Relaxed structures from a DFT study of interstitial Mg at the 30° Shockley partial in Si (Fd-3m)

They can include metastable forms and reference structures, such as a clean host or a free molecule. Learned potentials proposed many of the starting structures, and made any amorphous part.

The defect in the perfect supercell (MgSi576, charge +2), relaxed in r2SCAN:
577
Lattice="20.0042 -18.8602 0 20.0042 18.8602 0 0 0 15.3993" pbc="T T T"
Si 20.002 -16.501 0
Si 22.225 -15.718 0.001
Si 15.557 -13.355 0
Si 22.219 -13.362 0
Si 17.78 -12.572 0
Si 24.442 -12.578 0.003
Si 11.114 -10.214 0
Si 17.777 -10.215 0
Si 24.426 -10.221 0.004
Si 13.336 -9.429 0
Si 19.999 -9.429 0
Si 26.643 -9.424 0.024
Si 13.335 -7.072 0
Si 19.999 -7.073 0
Si 26.655 -7.067 0
Si 8.892 -6.287 0
Si 15.557 -6.287 0
Si 22.221 -6.285 0.001
Si 28.876 -6.273 0.024
Si 8.891 -3.93 0
Si 15.558 -3.93 0
Si 22.223 -3.928 0
Si 28.884 -3.915 0
Si 35.57 -3.915 0.007
Si 4.448 -3.144 0
Si 11.113 -3.146 0
Si 17.78 -3.145 0
Si 24.444 -3.139 0.001
Si 31.102 -3.117 0.024
Si 4.444 -0.787 0
Si 11.113 -0.789 0
Si 17.783 -0.789 0
Si 24.448 -0.783 0
Si 31.115 -0.761 0.004
Si 37.788 -0.779 0.001
Si 0.003 0.002 0
Si 6.668 -0.004 0
Si 13.336 -0.007 0
Si 20.004 -0.002 0
Si 26.669 0.005 0.001
Si 33.342 0.01 0.003
Si 6.663 2.353 0.001
Si 13.338 2.35 0.001
Si 20.008 2.355 0
Si 26.672 2.362 0
Si 33.34 2.366 0.001
Si 8.888 3.132 0.001
Si 15.561 3.132 -0.001
Si 22.229 3.143 0
Si 28.894 3.148 0
Si 35.564 3.148 0.001
Si 8.88 5.49 0.007
Si 15.572 5.489 0.003
Si 22.232 5.499 0
Si 28.895 5.505 0
Si 11.111 6.253 0
Si 17.792 6.28 0
Si 24.453 6.287 0
Si 31.118 6.289 0
Si 11.09 8.61 0.039
Si 17.797 8.635 0.003
Si 24.454 8.644 0
Si 20.017 9.432 -0.001
Si 26.675 9.431 0
Si 13.361 11.821 0.039
Si 20.012 11.788 0.002
Si 26.674 11.788 0
Si 15.59 12.587 0
Si 22.234 12.575 0
Si 22.23 14.932 0
Si 17.791 15.723 0.001
Si 13.405 9.381 0.118
Si 18.892 -15.715 1.925
Si 18.889 -13.358 1.925
Si 25.553 -13.364 1.927
Si 14.447 -12.571 1.925
Si 21.111 -12.574 1.926
Si 14.446 -10.214 1.925
Si 21.106 -10.217 1.926
Si 27.771 -10.225 1.932
Si 10.003 -9.429 1.924
Si 16.668 -9.429 1.925
Si 23.326 -9.429 1.931
Si 29.988 -9.421 1.948
Si 10.002 -7.072 1.925
Si 16.668 -7.072 1.925
Si 23.33 -7.072 1.925
Si 29.998 -7.067 1.936
Si 12.225 -6.287 1.925
Si 18.89 -6.287 1.925
Si 25.551 -6.282 1.93
Si 32.214 -6.272 1.949
Si 5.558 -3.93 1.925
Si 12.224 -3.931 1.925
Si 18.891 -3.93 1.924
Si 25.555 -3.925 1.925
Si 32.234 -3.914 1.932
Si 7.78 -3.145 1.925
Si 14.447 -3.146 1.925
Si 21.113 -3.143 1.925
Si 27.776 -3.136 1.93
Si 34.456 -3.133 1.931
Si 1.112 -0.784 1.925
Si 7.778 -0.789 1.925
Si 14.448 -0.789 1.925
Si 21.115 -0.786 1.925
Si 27.781 -0.779 1.925
Si 34.454 -0.776 1.927
Si 3.335 -0.001 1.925
Si 10.001 -0.006 1.925
Si 16.671 -0.005 1.924
Si 23.337 0.001 1.925
Si 30.001 0.012 1.931
Si 36.677 0.005 1.926
Si 3.331 2.356 1.925
Si 9.999 2.351 1.927
Si 16.675 2.352 1.926
Si 23.34 2.358 1.925
Si 30.005 2.368 1.926
Si 36.674 2.362 1.925
Si 5.554 3.139 1.926
Si 12.223 3.131 1.926
Si 18.896 3.139 1.925
Si 25.561 3.145 1.925
Si 32.229 3.149 1.926
Si 12.223 5.489 1.935
Si 18.901 5.496 1.927
Si 25.563 5.502 1.925
Si 32.229 5.505 1.925
Si 14.454 6.249 1.932
Si 7.772 6.279 1.931
Si 21.122 6.285 1.925
Si 27.785 6.289 1.925
Si 21.123 8.642 1.926
Si 27.786 8.646 1.924
Si 16.708 9.437 1.932
Si 23.344 9.431 1.924
Si 16.681 11.793 1.935
Si 23.342 11.788 1.925
Si 18.904 12.579 1.926
Si 25.564 12.574 1.925
Si 18.898 14.936 1.927
Si 21.121 15.72 1.925
Si 14.511 8.6 2.022
Si 20.003 -16.501 3.85
Si 22.225 -15.717 3.85
Si 15.557 -13.356 3.85
Si 22.222 -13.361 3.85
Si 17.779 -12.572 3.85
Si 11.113 -10.214 3.85
Si 13.335 -9.429 3.85
Si 13.335 -7.072 3.85
Si 20 -7.072 3.85
Si 8.892 -6.287 3.85
Si 15.557 -6.287 3.85
Si 8.891 -3.93 3.85
Si 15.558 -3.93 3.85
Si 22.223 -3.928 3.85
Si 4.448 -3.143 3.85
Si 11.113 -3.146 3.85
Si 17.78 -3.146 3.849
Si 4.445 -0.787 3.85
Si 11.113 -0.79 3.85
Si 17.783 -0.789 3.849
Si 24.448 -0.783 3.85
Si 0.002 0.002 3.85
Si 6.668 -0.003 3.85
Si 13.335 -0.006 3.85
Si 20.004 -0.002 3.849
Si 20.008 2.355 3.85
Si 26.672 2.361 3.85
Si 33.34 2.364 3.85
Si 22.229 3.143 3.849
Si 22.232 5.499 3.85
Si 24.453 6.287 3.85
Si 31.118 6.29 3.85
Si 24.455 8.644 3.849
Si 26.676 9.431 3.849
Si 26.674 11.788 3.85
Si 22.233 12.576 3.85
Si 22.23 14.932 3.85
Si 24.444 -12.575 3.851
Si 17.777 -10.215 3.85
Si 24.441 -10.219 3.85
Si 19.999 -9.429 3.851
Si 26.662 -9.428 3.854
Si 26.665 -7.072 3.851
Si 22.222 -6.285 3.851
Si 28.884 -6.279 3.858
Si 28.892 -3.922 3.851
Si 35.569 -3.921 3.853
Si 24.445 -3.14 3.851
Si 31.113 -3.135 3.854
Si 31.118 -0.777 3.85
Si 37.788 -0.781 3.85
Si 26.669 0.004 3.851
Si 33.34 0.007 3.851
Si 6.665 2.354 3.85
Si 13.338 2.351 3.851
Si 8.888 3.136 3.851
Si 15.562 3.129 3.852
Si 28.893 3.149 3.851
Si 35.563 3.147 3.85
Si 8.885 5.493 3.853
Si 15.571 5.484 3.86
Si 28.895 5.505 3.85
Si 11.107 6.278 3.854
Si 17.79 6.281 3.851
Si 11.111 8.634 3.858
Si 17.802 8.638 3.86
Si 13.326 9.437 3.874
Si 20.02 9.432 3.852
Si 13.345 11.794 3.858
Si 20.011 11.789 3.851
Si 15.565 12.582 3.854
Si 17.787 15.723 3.851
Si 18.892 -15.715 5.774
Si 18.89 -13.358 5.774
Si 25.555 -13.363 5.774
Si 14.447 -12.571 5.774
Si 21.112 -12.573 5.774
Si 14.445 -10.214 5.774
Si 21.11 -10.217 5.774
Si 27.777 -10.221 5.774
Si 10.003 -9.429 5.774
Si 16.667 -9.429 5.774
Si 23.332 -9.429 5.774
Si 29.996 -9.428 5.774
Si 10.002 -7.072 5.774
Si 16.668 -7.072 5.774
Si 23.332 -7.072 5.774
Si 30.005 -7.071 5.774
Si 12.225 -6.288 5.774
Si 18.89 -6.286 5.774
Si 25.553 -6.283 5.774
Si 32.224 -6.278 5.774
Si 5.558 -3.929 5.774
Si 12.224 -3.931 5.774
Si 18.891 -3.93 5.774
Si 25.557 -3.926 5.774
Si 32.231 -3.921 5.774
Si 7.78 -3.145 5.774
Si 14.447 -3.146 5.774
Si 21.113 -3.143 5.774
Si 27.778 -3.137 5.774
Si 34.453 -3.135 5.774
Si 1.112 -0.784 5.774
Si 7.779 -0.788 5.774
Si 14.448 -0.79 5.774
Si 21.115 -0.786 5.774
Si 27.782 -0.78 5.774
Si 34.453 -0.778 5.774
Si 3.335 0 5.774
Si 10.001 -0.005 5.774
Si 16.672 -0.009 5.774
Si 23.336 0.001 5.774
Si 30.004 0.006 5.774
Si 36.676 0.005 5.774
Si 16.677 2.347 5.774
Si 3.331 2.356 5.774
Si 10 2.352 5.774
Si 23.34 2.358 5.774
Si 30.006 2.363 5.774
Si 36.674 2.362 5.774
Si 5.554 3.14 5.774
Si 12.223 3.135 5.774
Si 18.897 3.138 5.774
Si 25.561 3.145 5.774
Si 32.228 3.148 5.774
Si 12.226 5.492 5.774
Si 18.902 5.495 5.774
Si 25.563 5.502 5.774
Si 32.228 5.505 5.774
Si 7.773 6.283 5.774
Si 14.447 6.278 5.774
Si 21.122 6.285 5.774
Si 27.784 6.29 5.774
Si 14.461 8.635 5.774
Si 21.129 8.642 5.774
Si 27.785 8.646 5.774
Si 16.679 9.434 5.774
Si 23.348 9.431 5.774
Si 16.679 11.79 5.774
Si 23.342 11.788 5.774
Si 18.901 12.578 5.774
Si 25.564 12.574 5.774
Si 18.898 14.935 5.774
Si 21.12 15.719 5.774
Si 20.003 -16.501 7.699
Si 22.225 -15.717 7.699
Si 15.557 -13.356 7.699
Si 22.222 -13.361 7.699
Si 17.779 -12.572 7.699
Si 24.444 -12.575 7.698
Si 11.113 -10.214 7.699
Si 17.777 -10.215 7.699
Si 24.441 -10.219 7.698
Si 13.335 -9.429 7.699
Si 19.998 -9.429 7.698
Si 26.662 -9.428 7.694
Si 13.335 -7.072 7.699
Si 20 -7.072 7.699
Si 26.665 -7.072 7.698
Si 8.892 -6.287 7.699
Si 15.557 -6.287 7.699
Si 22.222 -6.285 7.698
Si 28.884 -6.279 7.691
Si 8.891 -3.93 7.699
Si 15.558 -3.93 7.699
Si 22.223 -3.928 7.699
Si 28.892 -3.922 7.698
Si 35.569 -3.921 7.696
Si 4.448 -3.143 7.699
Si 11.113 -3.146 7.699
Si 17.78 -3.146 7.7
Si 24.445 -3.14 7.698
Si 31.113 -3.134 7.695
Si 4.445 -0.787 7.699
Si 11.113 -0.79 7.699
Si 17.783 -0.789 7.7
Si 24.448 -0.783 7.699
Si 31.118 -0.777 7.698
Si 37.788 -0.781 7.699
Si 0.002 0.002 7.699
Si 6.668 -0.003 7.699
Si 13.336 -0.006 7.699
Si 20.004 -0.002 7.699
Si 26.669 0.004 7.698
Si 33.34 0.007 7.698
Si 6.665 2.354 7.699
Si 13.338 2.351 7.697
Si 20.008 2.355 7.699
Si 26.672 2.361 7.699
Si 33.34 2.364 7.699
Si 8.888 3.136 7.698
Si 15.562 3.129 7.697
Si 22.229 3.143 7.7
Si 28.893 3.149 7.698
Si 35.563 3.147 7.699
Si 8.885 5.493 7.696
Si 15.571 5.484 7.688
Si 22.232 5.499 7.699
Si 28.895 5.505 7.699
Si 11.107 6.278 7.695
Si 17.79 6.281 7.698
Si 24.453 6.287 7.7
Si 31.118 6.289 7.699
Si 11.111 8.634 7.691
Si 17.802 8.638 7.689
Si 24.455 8.644 7.7
Si 13.326 9.437 7.675
Si 20.02 9.432 7.697
Si 26.676 9.431 7.7
Si 13.345 11.794 7.691
Si 20.011 11.789 7.697
Si 26.674 11.788 7.699
Si 15.565 12.582 7.695
Si 22.233 12.576 7.699
Si 22.23 14.932 7.699
Si 17.787 15.723 7.698
Si 14.511 8.6 9.527
Si 18.892 -15.715 9.624
Si 18.889 -13.358 9.624
Si 25.553 -13.364 9.622
Si 14.447 -12.571 9.624
Si 21.111 -12.574 9.623
Si 14.446 -10.214 9.624
Si 21.106 -10.217 9.623
Si 27.771 -10.225 9.617
Si 10.003 -9.429 9.624
Si 16.668 -9.429 9.624
Si 23.326 -9.429 9.618
Si 29.988 -9.421 9.6
Si 10.002 -7.072 9.624
Si 16.668 -7.072 9.624
Si 23.33 -7.072 9.624
Si 29.998 -7.067 9.613
Si 12.225 -6.287 9.624
Si 18.89 -6.287 9.624
Si 25.551 -6.282 9.619
Si 32.214 -6.272 9.6
Si 5.558 -3.93 9.624
Si 12.224 -3.931 9.624
Si 18.891 -3.93 9.624
Si 25.555 -3.925 9.623
Si 32.234 -3.914 9.617
Si 7.78 -3.146 9.624
Si 14.447 -3.146 9.624
Si 21.113 -3.143 9.624
Si 27.776 -3.136 9.619
Si 34.456 -3.133 9.618
Si 1.112 -0.784 9.623
Si 7.778 -0.789 9.623
Si 14.448 -0.789 9.624
Si 21.115 -0.786 9.624
Si 27.781 -0.779 9.624
Si 34.454 -0.776 9.622
Si 3.335 -0.001 9.624
Si 10.001 -0.006 9.624
Si 16.671 -0.005 9.624
Si 23.337 0.001 9.624
Si 30.001 0.012 9.618
Si 36.677 0.005 9.623
Si 3.331 2.356 9.624
Si 9.999 2.351 9.622
Si 16.675 2.352 9.623
Si 23.34 2.358 9.624
Si 30.005 2.367 9.623
Si 36.674 2.362 9.624
Si 5.554 3.139 9.623
Si 12.223 3.131 9.623
Si 18.896 3.139 9.624
Si 25.561 3.145 9.624
Si 32.229 3.149 9.623
Si 12.223 5.489 9.614
Si 18.901 5.496 9.622
Si 25.563 5.502 9.624
Si 32.229 5.505 9.624
Si 14.454 6.249 9.617
Si 7.772 6.279 9.618
Si 21.122 6.285 9.624
Si 27.785 6.289 9.624
Si 21.123 8.642 9.623
Si 27.786 8.646 9.624
Si 16.708 9.437 9.616
Si 23.344 9.431 9.625
Si 16.681 11.793 9.614
Si 23.342 11.788 9.624
Si 18.904 12.579 9.623
Si 25.564 12.574 9.624
Si 18.898 14.936 9.622
Si 21.121 15.719 9.624
Si 13.405 9.382 11.431
Si 20.002 -16.501 11.549
Si 22.225 -15.718 11.548
Si 15.557 -13.355 11.549
Si 22.219 -13.361 11.548
Si 17.78 -12.572 11.549
Si 24.442 -12.578 11.546
Si 11.114 -10.214 11.549
Si 17.777 -10.215 11.549
Si 24.426 -10.221 11.544
Si 13.336 -9.429 11.549
Si 19.999 -9.429 11.549
Si 26.643 -9.423 11.524
Si 13.335 -7.072 11.549
Si 19.999 -7.073 11.549
Si 26.655 -7.067 11.549
Si 8.892 -6.287 11.549
Si 15.557 -6.287 11.549
Si 22.221 -6.285 11.548
Si 28.876 -6.273 11.525
Si 8.891 -3.93 11.549
Si 15.558 -3.93 11.549
Si 22.223 -3.928 11.549
Si 28.884 -3.915 11.549
Si 35.57 -3.915 11.542
Si 4.448 -3.144 11.549
Si 11.113 -3.146 11.549
Si 17.78 -3.145 11.549
Si 24.444 -3.139 11.548
Si 31.102 -3.117 11.524
Si 4.444 -0.787 11.549
Si 11.113 -0.789 11.549
Si 17.783 -0.789 11.549
Si 24.448 -0.783 11.549
Si 31.115 -0.761 11.545
Si 37.788 -0.779 11.548
Si 0.003 0.002 11.549
Si 6.668 -0.004 11.549
Si 13.336 -0.007 11.549
Si 20.004 -0.002 11.549
Si 26.669 0.005 11.548
Si 33.342 0.01 11.546
Si 6.663 2.353 11.548
Si 13.338 2.35 11.547
Si 20.008 2.355 11.549
Si 26.672 2.362 11.549
Si 33.34 2.366 11.549
Si 8.888 3.132 11.548
Si 15.561 3.132 11.549
Si 22.229 3.143 11.549
Si 28.894 3.148 11.549
Si 35.564 3.148 11.549
Si 8.88 5.49 11.542
Si 15.572 5.489 11.546
Si 22.232 5.499 11.549
Si 28.895 5.505 11.549
Si 11.111 6.253 11.549
Si 17.792 6.279 11.549
Si 24.453 6.287 11.549
Si 31.118 6.289 11.549
Si 11.09 8.61 11.509
Si 17.797 8.635 11.546
Si 24.454 8.644 11.549
Si 20.017 9.432 11.549
Si 26.675 9.431 11.549
Si 13.361 11.821 11.509
Si 20.012 11.788 11.547
Si 26.674 11.788 11.549
Si 15.59 12.587 11.549
Si 22.234 12.575 11.549
Si 22.23 14.932 11.549
Si 17.791 15.723 11.548
Si 18.894 -15.713 13.474
Si 18.89 -13.357 13.474
Si 25.54 -13.373 13.474
Si 14.447 -12.571 13.474
Si 21.113 -12.573 13.474
Si 27.662 -10.259 13.474
Si 14.446 -10.214 13.474
Si 21.107 -10.216 13.474
Si 29.866 -9.479 13.474
Si 10.003 -9.429 13.474
Si 16.668 -9.429 13.474
Si 23.328 -9.428 13.474
Si 10.002 -7.072 13.474
Si 16.668 -7.072 13.474
Si 23.328 -7.071 13.474
Si 29.958 -7.039 13.474
Si 12.225 -6.287 13.474
Si 18.89 -6.287 13.474
Si 25.549 -6.28 13.474
Si 32.228 -6.138 13.474
Si 5.558 -3.93 13.474
Si 12.224 -3.931 13.474
Si 18.891 -3.93 13.474
Si 25.553 -3.923 13.474
Si 32.229 -3.8 13.474
Si 7.78 -3.146 13.474
Si 14.447 -3.146 13.474
Si 21.112 -3.143 13.474
Si 27.773 -3.134 13.474
Si 34.481 -3.117 13.474
Si 1.111 -0.785 13.474
Si 7.778 -0.789 13.474
Si 14.448 -0.789 13.474
Si 21.115 -0.786 13.474
Si 27.78 -0.777 13.474
Si 34.458 -0.762 13.474
Si 3.334 -0.003 13.474
Si 10.001 -0.007 13.474
Si 16.671 -0.006 13.474
Si 23.337 0.001 13.474
Si 30.002 0.009 13.474
Si 36.683 0.011 13.474
Si 3.327 2.353 13.474
Si 9.998 2.35 13.474
Si 16.675 2.351 13.474
Si 23.34 2.358 13.474
Si 30.006 2.366 13.474
Si 36.675 2.367 13.474
Si 5.55 3.132 13.474
Si 12.224 3.125 13.474
Si 18.897 3.138 13.474
Si 25.561 3.145 13.474
Si 32.229 3.148 13.474
Si 12.225 5.483 13.474
Si 18.902 5.495 13.474
Si 25.563 5.502 13.474
Si 32.229 5.505 13.474
Si 7.765 6.25 13.474
Si 14.449 6.254 13.474
Si 21.122 6.285 13.474
Si 27.785 6.289 13.474
Si 14.495 8.611 13.474
Si 21.124 8.642 13.474
Si 27.785 8.646 13.474
Si 16.702 9.44 13.474
Si 23.345 9.431 13.474
Mg 12.223 10.217 13.474
Si 16.687 11.793 13.474
Si 23.342 11.788 13.474
Si 18.91 12.58 13.474
Si 25.564 12.574 13.474
Si 18.898 14.936 13.474
Si 21.121 15.719 13.474
